Relaxed structures from a DFT study of a single Ru adatom on bare InAs(110)

They can include metastable forms and reference structures, such as a clean host or a free molecule. Learned potentials proposed many of the starting structures, and made any amorphous part.

A clean slab (30 As and 30 In atoms), relaxed in r2SCAN+rVV10 with the first 24 atoms held:
60
Lattice="12.9027 0 0 0 12.1648 0 0 0 24.6" pbc="T T F"
As 2.15 1.718 2
As 6.451 1.718 2
As 10.752 1.718 2
As 2.15 7.801 2
As 6.451 7.801 2
As 10.752 7.801 2
In 0 0.429 2.723
In 4.301 0.429 2.723
In 8.602 0.429 2.723
In 0 6.512 2.723
In 4.301 6.512 2.723
In 8.602 6.512 2.723
In 2.15 3.001 4.326
In 6.451 3.001 4.326
In 10.752 3.001 4.326
In 2.15 9.083 4.326
In 6.451 9.083 4.326
In 10.752 9.083 4.326
As 0 4.535 4.42
As 4.301 4.535 4.42
As 8.602 4.535 4.42
As 0 10.618 4.42
As 4.301 10.618 4.42
As 8.602 10.618 4.42
As 2.15 1.548 6.562
As 6.451 1.548 6.562
As 10.752 1.548 6.562
In 0 6.079 6.564
In 4.301 6.079 6.564
In 8.602 6.079 6.564
As 2.15 7.63 6.562
As 6.451 7.63 6.562
As 10.752 7.63 6.562
In 0 12.162 6.564
In 4.301 12.162 6.564
In 8.602 12.162 6.564
As 0 4.535 8.707
As 4.301 4.535 8.707
As 8.602 4.535 8.707
As 0 10.618 8.707
As 4.301 10.618 8.707
As 8.602 10.618 8.707
In 2.15 3.002 8.796
In 6.451 3.002 8.796
In 10.752 3.002 8.796
In 2.15 9.084 8.796
In 6.451 9.084 8.796
In 10.752 9.084 8.796
In 0 0.433 10.401
In 4.301 0.433 10.401
In 8.602 0.433 10.401
In 0 6.516 10.401
In 4.301 6.516 10.401
In 8.602 6.516 10.401
As 2.15 1.721 11.123
As 6.451 1.721 11.123
As 10.752 1.721 11.123
As 2.15 7.803 11.123
As 6.451 7.803 11.123
As 10.752 7.803 11.123

A clean slab (30 As and 30 In atoms), relaxed in rev-vdW-DF2 with the first 24 atoms held:
60
Lattice="12.9027 0 0 0 12.1648 0 0 0 24.6" pbc="T T F"
As 2.15 1.718 2
As 6.451 1.718 2
As 10.752 1.718 2
As 2.15 7.801 2
As 6.451 7.801 2
As 10.752 7.801 2
In 0 0.429 2.723
In 4.301 0.429 2.723
In 8.602 0.429 2.723
In 0 6.512 2.723
In 4.301 6.512 2.723
In 8.602 6.512 2.723
In 2.15 3.001 4.326
In 6.451 3.001 4.326
In 10.752 3.001 4.326
In 2.15 9.083 4.326
In 6.451 9.083 4.326
In 10.752 9.083 4.326
As 0 4.535 4.42
As 4.301 4.535 4.42
As 8.602 4.535 4.42
As 0 10.618 4.42
As 4.301 10.618 4.42
As 8.602 10.618 4.42
As 2.15 1.563 6.606
As 6.451 1.563 6.606
As 10.752 1.563 6.606
In 0 6.072 6.605
In 4.301 6.072 6.605
In 8.602 6.072 6.605
As 2.15 7.645 6.606
As 6.451 7.645 6.606
As 10.752 7.645 6.606
In 0 12.154 6.605
In 4.301 12.154 6.605
In 8.602 12.154 6.605
As 0 4.54 8.784
As 4.301 4.54 8.784
As 8.602 4.54 8.784
As 0 10.623 8.784
As 4.301 10.623 8.784
As 8.602 10.623 8.784
In 2.15 2.978 8.895
In 6.451 2.978 8.895
In 10.752 2.978 8.895
In 2.15 9.06 8.895
In 6.451 9.06 8.895
In 10.752 9.06 8.895
In 0 0.417 10.544
In 4.301 0.417 10.544
In 8.602 0.417 10.544
In 0 6.499 10.544
In 4.301 6.499 10.544
In 8.602 6.499 10.544
As 2.15 1.745 11.28
As 6.451 1.745 11.28
As 10.752 1.745 11.28
As 2.15 7.828 11.28
As 6.451 7.828 11.28
As 10.752 7.828 11.28

A clean slab (30 As and 30 In atoms), relaxed in PBEsol with the first 24 atoms held:
60
Lattice="12.9027 0 0 0 12.1648 0 0 0 24.6" pbc="T T F"
As 2.15 1.718 2
As 6.451 1.718 2
As 10.752 1.718 2
As 2.15 7.801 2
As 6.451 7.801 2
As 10.752 7.801 2
In 0 0.429 2.723
In 4.301 0.429 2.723
In 8.602 0.429 2.723
In 0 6.512 2.723
In 4.301 6.512 2.723
In 8.602 6.512 2.723
In 2.15 3.001 4.326
In 6.451 3.001 4.326
In 10.752 3.001 4.326
In 2.15 9.083 4.326
In 6.451 9.083 4.326
In 10.752 9.083 4.326
As 0 4.535 4.42
As 4.301 4.535 4.42
As 8.602 4.535 4.42
As 0 10.618 4.42
As 4.301 10.618 4.42
As 8.602 10.618 4.42
In 0 0.001 6.562
In 4.301 0.001 6.562
In 8.602 0.001 6.562
As 2.15 1.551 6.561
As 6.451 1.551 6.561
As 10.752 1.551 6.561
In 0 6.084 6.562
In 4.301 6.084 6.562
In 8.602 6.084 6.562
As 2.15 7.634 6.561
As 6.451 7.634 6.561
As 10.752 7.634 6.561
As 0 4.533 8.702
As 4.301 4.533 8.702
As 8.602 4.533 8.702
As 0 10.615 8.702
As 4.301 10.615 8.702
As 8.602 10.615 8.702
In 2.15 2.999 8.798
In 6.451 2.999 8.798
In 10.752 2.999 8.798
In 2.15 9.081 8.798
In 6.451 9.081 8.798
In 10.752 9.081 8.798
In 0 0.44 10.384
In 4.301 0.44 10.384
In 8.602 0.44 10.384
In 0 6.522 10.384
In 4.301 6.522 10.384
In 8.602 6.522 10.384
As 2.15 1.723 11.124
As 6.451 1.723 11.124
As 10.752 1.723 11.124
As 2.15 7.805 11.124
As 6.451 7.805 11.124
As 10.752 7.805 11.124
